Relaxed structures: ScSCl

Sheets with different numbers of (001) layers were taken from layered ScSCl, stacked as in the bulk. Indices refer to the conventional cell of the ordered crystal (Pmmn). Each sheet stands free in vacuum, and its atoms and in-plane lattice relaxed.

A sheet of ScSCl (Pmmn), 1 layer, relaxed in HSE06+D3 (VASP):
6
Lattice="5.0797 0 0 0 3.6745 0 0 0 18.4671" pbc="T T F"
Cl 0 1.837 6.469
Sc 0 0 8.171
S 2.54 0 8.496
S 0 1.837 9.971
Sc 2.54 1.837 10.296
Cl 2.54 0 11.998

A sheet of ScSCl (Pmmn), 1 layer, relaxed in rev-vdW-DF2 (VASP):
6
Lattice="5.0776 0 0 0 3.6582 0 0 0 18.4671" pbc="T T F"
Cl 0 1.829 6.476
Sc 0 0 8.185
S 2.539 0 8.47
S 0 1.829 9.998
Sc 2.539 1.829 10.282
Cl 2.539 0 11.991

A sheet of ScSCl (Pmmn), 1 layer, relaxed in r2SCAN+D3(BJ) (VASP):
6
Lattice="5.0852 0 0 0 3.669 0 0 0 18.4671" pbc="T T F"
Cl 0 1.834 6.476
Sc 0 0 8.181
S 2.543 0 8.477
S 0 1.834 9.99
Sc 2.543 1.834 10.286
Cl 2.543 0 11.991

A sheet of ScSCl (Pmmn), 2 layers, relaxed in HSE06+D3 (VASP):
12
Lattice="5.083 0 0 0 3.6776 0 0 0 25.8082" pbc="T T F"
Cl 0 1.839 6.309
Sc 0 0 8.01
S 2.542 0 8.327
S 0 1.839 9.81
Sc 2.542 1.839 10.125
Cl 2.542 0 11.819
Cl 0 1.839 13.989
Sc 0 0 15.683
S 2.542 0 15.999
S 0 1.839 17.481
Sc 2.542 1.839 17.799
Cl 2.542 0 19.499

A sheet of ScSCl (Pmmn), 2 layers, relaxed in rev-vdW-DF2 (VASP):
12
Lattice="5.0849 0 0 0 3.6623 0 0 0 25.8082" pbc="T T F"
Cl 0 1.831 6.462
Sc 0 0 8.169
S 2.542 0 8.443
S 0 1.831 9.982
Sc 2.542 1.831 10.252
Cl 2.542 0 11.955
Cl 0 1.831 13.853
Sc 0 0 15.556
S 2.542 0 15.826
S 0 1.831 17.365
Sc 2.542 1.831 17.639
Cl 2.542 0 19.346

A sheet of ScSCl (Pmmn), 2 layers, relaxed in r2SCAN+D3(BJ) (VASP):
12
Lattice="5.0889 0 0 0 3.6719 0 0 0 25.8082" pbc="T T F"
Cl 0 1.836 6.456
Sc 0 0 8.16
S 2.544 0 8.448
S 0 1.836 9.968
Sc 2.544 1.836 10.254
Cl 2.544 0 11.951
Cl 0 1.836 13.857
Sc 0 0 15.554
S 2.544 0 15.84
S 0 1.836 17.361
Sc 2.544 1.836 17.648
Cl 2.544 0 19.352

A sheet of ScSCl (Pmmn), 3 layers, relaxed in HSE06+D3 (VASP):
18
Lattice="5.0842 0 0 0 3.6775 0 0 0 33.1494" pbc="T T F"
Cl 0 1.839 6.143
Sc 0 0 7.844
S 2.542 0 8.161
S 0 1.839 9.644
Sc 2.542 1.839 9.959
Cl 2.542 0 11.653
Cl 0 1.839 13.828
Sc 0 0 15.521
S 2.542 0 15.83
S 0 1.839 17.319
Sc 2.542 1.839 17.628
Cl 2.542 0 19.322
Cl 0 1.839 21.496
Sc 0 0 23.19
S 2.542 0 23.506
S 0 1.839 24.988
Sc 2.542 1.839 25.305
Cl 2.542 0 27.006

A sheet of ScSCl (Pmmn), 3 layers, relaxed in rev-vdW-DF2 (VASP):
18
Lattice="5.0881 0 0 0 3.6641 0 0 0 33.1494" pbc="T T F"
Cl 0 1.832 6.467
Sc 0 0 8.173
S 2.544 0 8.445
S 0 1.832 9.985
Sc 2.544 1.832 10.253
Cl 2.544 0 11.956
Cl 0 1.832 13.838
Sc 0 0 15.54
S 2.544 0 15.8
S 0 1.832 17.35
Sc 2.544 1.832 17.609
Cl 2.544 0 19.311
Cl 0 1.832 21.194
Sc 0 0 22.896
S 2.544 0 23.165
S 0 1.832 24.704
Sc 2.544 1.832 24.976
Cl 2.544 0 26.683

A sheet of ScSCl (Pmmn), 3 layers, relaxed in r2SCAN+D3(BJ) (VASP):
18
Lattice="5.0903 0 0 0 3.6735 0 0 0 33.1494" pbc="T T F"
Cl 0 1.837 6.454
Sc 0 0 8.157
S 2.545 0 8.446
S 0 1.837 9.965
Sc 2.545 1.837 10.251
Cl 2.545 0 11.947
Cl 0 1.837 13.836
Sc 0 0 15.533
S 2.545 0 15.812
S 0 1.837 17.338
Sc 2.545 1.837 17.617
Cl 2.545 0 19.313
Cl 0 1.837 21.202
Sc 0 0 22.898
S 2.545 0 23.184
S 0 1.837 24.704
Sc 2.545 1.837 24.992
Cl 2.545 0 26.696
